Relaxed structures from a DFT study of CH3CCHC(CH2)O adsorbed on Mo(110)

They can include metastable forms and reference structures, such as a clean host or a free molecule. Learned potentials proposed many of the starting structures, and made any amorphous part.

A slab (C5H6Mo64O), relaxed in rev-vdW-DF2 with the first 32 atoms held:
76
Lattice="10.9074 0 0 -3.6358 10.2836 0 0 0 22.5" pbc="T T F"
Mo 0 0 6
Mo 2.727 0 6
Mo 5.454 0 6
Mo 8.181 0 6
Mo -0.909 2.571 6
Mo 1.818 2.571 6
Mo 4.545 2.571 6
Mo 7.272 2.571 6
Mo -1.818 5.142 6
Mo 0.909 5.142 6
Mo 3.636 5.142 6
Mo 6.363 5.142 6
Mo -2.727 7.713 6
Mo 0 7.713 6
Mo 2.727 7.713 6
Mo 5.454 7.713 6
Mo 0.909 1.285 8.226
Mo 3.636 1.285 8.226
Mo 6.363 1.285 8.226
Mo 9.089 1.285 8.226
Mo 0 3.856 8.226
Mo 2.727 3.856 8.226
Mo 5.454 3.856 8.226
Mo 8.181 3.856 8.226
Mo -0.909 6.427 8.226
Mo 1.818 6.427 8.226
Mo 4.545 6.427 8.226
Mo 7.272 6.427 8.226
Mo -1.818 8.998 8.226
Mo 0.909 8.998 8.226
Mo 3.636 8.998 8.226
Mo 6.363 8.998 8.226
Mo 4.543 2.543 10.44
Mo 1.818 2.568 10.44
Mo -1.809 5.171 10.427
Mo -2.712 7.729 10.442
Mo 1.812 10.262 10.45
Mo 8.173 0.001 10.471
Mo 10.888 0.001 10.466
Mo 7.255 2.571 10.512
Mo 9.99 2.566 10.461
Mo 0.919 5.138 10.453
Mo 3.649 5.135 10.467
Mo 6.371 5.138 10.506
Mo 0.007 7.713 10.46
Mo 2.736 7.706 10.46
Mo 5.465 7.703 10.477
Mo -0.915 10.274 10.463
Mo 3.587 1.246 12.57
Mo 0.913 1.285 12.603
Mo 6.372 1.255 12.634
Mo 2.732 3.828 12.605
Mo 0.027 3.851 12.579
Mo -0.891 6.445 12.57
Mo 1.82 6.422 12.581
Mo -1.832 8.953 12.591
Mo 0.925 8.994 12.595
Mo 3.646 9.024 12.592
Mo 6.359 9.007 12.607
Mo 9.142 1.272 12.68
Mo 5.267 3.791 12.73
Mo 8.3 3.869 12.667
Mo 4.555 6.413 12.678
Mo 7.254 6.41 12.664
C 5.865 5.45 14.177
O 6.181 2.69 14.309
C 7.304 3.415 14.608
C 7.18 4.868 14.563
C 8.57 2.734 14.696
H 8.482 1.64 14.894
H 4.197 6.735 14.897
H 9.36 3.202 15.289
H 7.802 5.407 15.3
C 5.043 6.095 15.28
H 4.562 5.334 15.916
H 5.66 6.77 15.899

A slab (C5H6Mo64O), relaxed in rev-vdW-DF2 with the first 32 atoms held:
76
Lattice="10.9074 0 0 -3.6358 10.2836 0 0 0 22.5" pbc="T T F"
Mo 0 0 6
Mo 2.727 0 6
Mo 5.454 0 6
Mo 8.181 0 6
Mo -0.909 2.571 6
Mo 1.818 2.571 6
Mo 4.545 2.571 6
Mo 7.272 2.571 6
Mo -1.818 5.142 6
Mo 0.909 5.142 6
Mo 3.636 5.142 6
Mo 6.363 5.142 6
Mo -2.727 7.713 6
Mo 0 7.713 6
Mo 2.727 7.713 6
Mo 5.454 7.713 6
Mo 0.909 1.285 8.226
Mo 3.636 1.285 8.226
Mo 6.363 1.285 8.226
Mo 9.089 1.285 8.226
Mo 0 3.856 8.226
Mo 2.727 3.856 8.226
Mo 5.454 3.856 8.226
Mo 8.181 3.856 8.226
Mo -0.909 6.427 8.226
Mo 1.818 6.427 8.226
Mo 4.545 6.427 8.226
Mo 7.272 6.427 8.226
Mo -1.818 8.998 8.226
Mo 0.909 8.998 8.226
Mo 3.636 8.998 8.226
Mo 6.363 8.998 8.226
Mo 4.561 2.605 10.426
Mo 3.648 5.166 10.444
Mo 4.542 10.281 10.438
Mo 7.265 10.261 10.439
Mo 2.713 0.001 10.491
Mo 5.437 0.003 10.471
Mo -0.885 2.558 10.483
Mo 1.83 2.579 10.486
Mo 7.285 2.569 10.453
Mo -1.806 5.132 10.465
Mo 0.921 5.134 10.48
Mo 6.371 5.146 10.46
Mo -0.003 7.717 10.472
Mo 2.7 7.722 10.476
Mo 5.441 7.708 10.466
Mo 8.176 7.689 10.452
Mo 6.438 1.299 12.571
Mo 9.08 1.259 12.602
Mo 3.717 1.352 12.629
Mo 8.181 3.846 12.593
Mo 5.469 3.873 12.566
Mo -0.89 6.409 12.601
Mo 1.787 6.45 12.606
Mo 4.526 6.386 12.592
Mo 7.272 6.407 12.592
Mo -1.855 8.928 12.589
Mo 3.608 9.012 12.609
Mo 6.297 8.976 12.569
Mo 0.818 1.171 12.727
Mo 0.017 3.818 12.691
Mo 2.703 3.826 12.669
Mo 0.91 9.024 12.714
C 1.339 2.895 14.211
O 3.912 0.21 14.408
C 2.664 2.292 14.549
C 2.689 0.81 14.558
C -2.14 10.279 14.6
H -1.899 9.205 14.805
H -0.313 4.155 14.984
H 0.676 0.309 15.256
H 3.298 2.78 15.312
C 0.549 3.532 15.341
H 1.183 4.21 15.938
H 0.101 2.768 16.001

A slab (C5H6Mo64O), relaxed in rev-vdW-DF2 with the first 32 atoms held:
76
Lattice="10.9074 0 0 -3.6358 10.2836 0 0 0 22.5" pbc="T T F"
Mo 0 0 6
Mo 2.727 0 6
Mo 5.454 0 6
Mo 8.181 0 6
Mo -0.909 2.571 6
Mo 1.818 2.571 6
Mo 4.545 2.571 6
Mo 7.272 2.571 6
Mo -1.818 5.142 6
Mo 0.909 5.142 6
Mo 3.636 5.142 6
Mo 6.363 5.142 6
Mo -2.727 7.713 6
Mo 0 7.713 6
Mo 2.727 7.713 6
Mo 5.454 7.713 6
Mo 0.909 1.285 8.226
Mo 3.636 1.285 8.226
Mo 6.363 1.285 8.226
Mo 9.089 1.285 8.226
Mo 0 3.856 8.226
Mo 2.727 3.856 8.226
Mo 5.454 3.856 8.226
Mo 8.181 3.856 8.226
Mo -0.909 6.427 8.226
Mo 1.818 6.427 8.226
Mo 4.545 6.427 8.226
Mo 7.272 6.427 8.226
Mo -1.818 8.998 8.226
Mo 0.909 8.998 8.226
Mo 3.636 8.998 8.226
Mo 6.363 8.998 8.226
Mo 0.004 0.006 10.441
Mo 2.735 0.02 10.436
Mo -0.903 2.571 10.442
Mo 6.339 5.125 10.446
Mo 0.904 5.152 10.445
Mo 1.82 2.585 10.457
Mo 4.541 2.565 10.462
Mo 7.273 2.562 10.46
Mo 3.627 5.141 10.454
Mo 9.08 5.151 10.468
Mo -0.022 7.727 10.482
Mo 2.727 7.704 10.463
Mo 5.463 7.689 10.501
Mo 8.151 7.713 10.51
Mo 1.818 10.279 10.457
Mo 4.56 10.268 10.466
Mo 9.116 1.239 12.605
Mo 0.9 1.314 12.586
Mo 3.659 1.308 12.57
Mo 6.362 1.29 12.617
Mo 5.431 3.843 12.58
Mo 8.175 3.789 12.578
Mo -0.026 3.874 12.592
Mo 2.725 3.874 12.595
Mo -0.882 6.36 12.64
Mo 1.801 6.442 12.574
Mo 0.929 8.993 12.629
Mo -1.795 9.142 12.637
Mo 3.563 9.051 12.579
Mo 7.236 6.265 12.711
Mo 4.577 6.443 12.706
Mo 6.32 9.04 12.743
O -2.251 6.775 14.222
C 5.969 7.321 14.251
H 3.891 6.494 14.711
C -2.584 8.037 14.67
C 6.908 8.278 14.815
C -1.516 8.921 14.951
C 4.827 6.934 15.185
H -0.567 8.465 15.248
H -1.762 9.861 15.45
H 6.592 8.944 15.631
H 4.456 7.814 15.738
H 5.159 6.157 15.893

A slab (C5H6Mo64O), relaxed in rev-vdW-DF2 with the first 32 atoms held:
76
Lattice="10.9074 0 0 -3.6358 10.2836 0 0 0 22.5" pbc="T T F"
Mo 0 0 6
Mo 2.727 0 6
Mo 5.454 0 6
Mo 8.181 0 6
Mo -0.909 2.571 6
Mo 1.818 2.571 6
Mo 4.545 2.571 6
Mo 7.272 2.571 6
Mo -1.818 5.142 6
Mo 0.909 5.142 6
Mo 3.636 5.142 6
Mo 6.363 5.142 6
Mo -2.727 7.713 6
Mo 0 7.713 6
Mo 2.727 7.713 6
Mo 5.454 7.713 6
Mo 0.909 1.285 8.226
Mo 3.636 1.285 8.226
Mo 6.363 1.285 8.226
Mo 9.089 1.285 8.226
Mo 0 3.856 8.226
Mo 2.727 3.856 8.226
Mo 5.454 3.856 8.226
Mo 8.181 3.856 8.226
Mo -0.909 6.427 8.226
Mo 1.818 6.427 8.226
Mo 4.545 6.427 8.226
Mo 7.272 6.427 8.226
Mo -1.818 8.998 8.226
Mo 0.909 8.998 8.226
Mo 3.636 8.998 8.226
Mo 6.363 8.998 8.226
Mo 5.448 0 10.442
Mo 1.81 2.551 10.436
Mo 4.541 2.565 10.441
Mo 0.004 7.703 10.444
Mo 5.477 7.729 10.446
Mo 0.003 0.006 10.462
Mo 8.179 0.009 10.46
Mo -0.909 2.576 10.457
Mo 7.256 2.586 10.466
Mo 0.931 5.128 10.482
Mo 3.665 5.141 10.51
Mo -1.819 5.15 10.463
Mo 6.353 5.166 10.501
Mo -2.718 7.714 10.454
Mo 2.737 7.704 10.468
Mo -0.912 10.269 10.457
Mo 0.885 1.264 12.57
Mo 3.645 1.258 12.586
Mo 6.336 1.332 12.604
Mo 9.09 1.28 12.617
Mo 2.705 3.711 12.639
Mo 8.254 3.803 12.578
Mo -0.021 3.862 12.629
Mo -0.893 6.412 12.574
Mo 1.79 6.496 12.639
Mo -1.816 8.98 12.594
Mo 0.935 8.981 12.592
Mo 6.385 9.012 12.58
Mo 3.642 9.066 12.578
Mo 5.495 3.815 12.742
Mo 7.238 6.411 12.708
Mo 4.581 6.589 12.712
O 3.159 6.081 14.221
C 5.845 5.529 14.251
C 3.489 4.817 14.669
H 7.925 6.355 14.704
C 4.903 4.576 14.817
C 2.418 3.937 14.951
H 1.47 4.394 15.249
C 6.991 5.914 15.183
H 2.663 2.996 15.449
H 5.217 3.909 15.633
H 7.367 5.034 15.732
H 6.662 6.69 15.892

A slab (C5H6Mo64O), relaxed in rev-vdW-DF2 with the first 32 atoms held:
76
Lattice="10.9074 0 0 -3.6358 10.2836 0 0 0 22.5" pbc="T T F"
Mo 0 0 6
Mo 2.727 0 6
Mo 5.454 0 6
Mo 8.181 0 6
Mo -0.909 2.571 6
Mo 1.818 2.571 6
Mo 4.545 2.571 6
Mo 7.272 2.571 6
Mo -1.818 5.142 6
Mo 0.909 5.142 6
Mo 3.636 5.142 6
Mo 6.363 5.142 6
Mo -2.727 7.713 6
Mo 0 7.713 6
Mo 2.727 7.713 6
Mo 5.454 7.713 6
Mo 0.909 1.285 8.226
Mo 3.636 1.285 8.226
Mo 6.363 1.285 8.226
Mo 9.089 1.285 8.226
Mo 0 3.856 8.226
Mo 2.727 3.856 8.226
Mo 5.454 3.856 8.226
Mo 8.181 3.856 8.226
Mo -0.909 6.427 8.226
Mo 1.818 6.427 8.226
Mo 4.545 6.427 8.226
Mo 7.272 6.427 8.226
Mo -1.818 8.998 8.226
Mo 0.909 8.998 8.226
Mo 3.636 8.998 8.226
Mo 6.363 8.998 8.226
Mo 9.991 2.543 10.446
Mo 3.641 5.147 10.441
Mo 6.36 5.148 10.442
Mo -2.716 7.712 10.445
Mo 2.743 7.726 10.437
Mo 1.792 2.572 10.501
Mo 4.525 2.58 10.466
Mo 7.263 2.569 10.46
Mo -1.806 5.136 10.468
Mo 0.919 5.114 10.51
Mo 0.021 7.697 10.482
Mo 5.467 7.72 10.457
Mo -3.634 10.275 10.454
Mo -0.917 10.281 10.463
Mo 1.813 10.282 10.458
Mo 4.54 10.278 10.462
Mo 3.711 1.235 12.579
Mo 6.368 1.286 12.617
Mo 9.084 1.259 12.58
Mo 8.119 3.829 12.578
Mo 5.402 3.866 12.604
Mo -0.983 6.431 12.639
Mo 4.574 6.427 12.586
Mo 7.297 6.409 12.592
Mo 1.947 6.495 12.639
Mo -1.798 8.988 12.574
Mo 0.897 9.015 12.629
Mo 3.649 9.027 12.57
Mo 6.381 9.003 12.595
Mo 0.913 1.322 12.707
Mo -0.141 3.769 12.711
Mo 2.78 3.83 12.741
O -0.135 5.278 14.221
C 1.279 2.929 14.25
H 1.195 0.693 14.703
C 1.166 5.387 14.67
C 1.865 4.134 14.816
C 1.64 6.69 14.953
C 1.299 1.721 15.182
H 0.893 7.431 15.248
H 2.608 6.772 15.451
H 2.599 4.059 15.631
H 2.254 1.66 15.731
H 0.458 1.771 15.892
